Relaxed structures: In0.3125Ga0.6875As0.1875Sb0.8125/In0.5Al0.5As0.625Sb0.375 on GaSb(001)

Each layer is strained to the substrate's lattice, and an alloy is one quasirandom cell.

A superlattice of the two layers (Al10As19Ga15In23Sb29), relaxed in r2SCAN:
96
Lattice="8.6394 0 0 0 8.6394 0 0 0 36.5131" pbc="T T T"
In 4.405 4.364 0.841
In 4.269 8.618 0.787
In 0.09 8.616 0.871
Ga 8.566 4.379 0.971
As 6.552 4.415 2.383
Sb 6.477 8.561 2.434
Sb 2.106 4.347 2.475
Sb 2.198 0.003 2.648
In 6.506 2.27 3.915
Ga 6.495 6.382 3.872
Ga 2.153 2.234 4.07
Ga 2.174 6.433 4.076
Sb 4.402 6.426 5.483
Sb 8.582 6.439 5.481
Sb 0.045 2.195 5.639
Sb 4.291 2.206 5.587
Ga 4.355 8.606 6.985
Ga 8.621 8.579 7.014
Ga 4.436 4.349 7.097
Ga 8.529 4.379 7.121
Sb 2.175 4.43 8.46
As 6.467 4.352 8.533
Sb 2.172 8.52 8.486
Sb 6.482 8.635 8.55
Ga 6.495 2.289 9.923
In 2.126 2.182 10.047
Ga 6.41 6.381 10
Ga 2.247 6.44 10.095
As 4.347 6.419 11.406
Sb 4.447 2.194 11.529
Sb 8.625 6.373 11.501
Sb 8.492 2.295 11.626
In 4.357 8.494 13.003
In 8.591 8.611 13.126
In 4.382 4.442 13.152
Ga 8.537 4.384 13.221
Sb 2.063 4.333 14.739
As 6.545 4.458 14.67
Sb 6.433 8.508 14.813
Sb 2.19 8.637 14.75
In 6.466 2.3 16.182
Ga 2.16 2.16 16.264
Ga 6.495 6.333 16.26
Ga 2.138 6.488 16.258
Sb 4.306 6.357 17.743
Sb 0.059 2.138 17.828
Sb 4.242 2.249 17.841
Sb 0 6.461 17.773
Al 4.19 4.336 19.419
In 4.353 8.591 19.408
In 0.105 4.322 19.512
In 8.586 8.597 19.555
Sb 6.34 4.396 20.95
As 2.202 8.62 20.92
As 2.3 4.33 20.952
As 6.411 8.553 21.073
In 2.289 2.13 22.423
In 6.35 2.104 22.549
In 2.282 6.501 22.455
Al 6.322 6.548 22.5
Sb 8.55 6.415 23.929
As 4.397 6.516 24.034
As 4.275 2.126 24.147
Sb 0.041 2.216 24.054
Al 4.263 4.347 25.321
Al 4.323 8.611 25.427
Al 0.1 4.361 25.548
In 8.613 8.592 25.646
As 2.252 4.433 26.781
Sb 6.421 4.315 26.88
As 2.334 8.528 26.864
As 6.28 8.631 26.967
In 2.294 2.166 28.23
Al 2.324 6.476 28.215
Al 6.306 2.07 28.324
Al 6.311 6.556 28.326
Sb 0.031 6.528 29.582
Sb 8.557 2.098 29.701
As 4.281 6.409 29.73
As 4.386 2.219 29.834
Al 4.278 4.341 31.112
In 0.059 4.352 31.282
In 4.309 8.603 31.265
In 8.637 8.586 31.443
As 2.328 4.315 32.602
As 2.208 0.01 32.844
Sb 6.34 4.43 32.762
As 6.422 8.531 32.883
In 2.279 2.245 34.241
In 2.284 6.405 34.211
In 6.388 2.106 34.309
Al 6.359 6.556 34.338
Sb 8.596 6.377 35.773
As 4.386 6.479 35.776
As 4.314 2.179 35.878
Sb 0.027 2.294 35.892
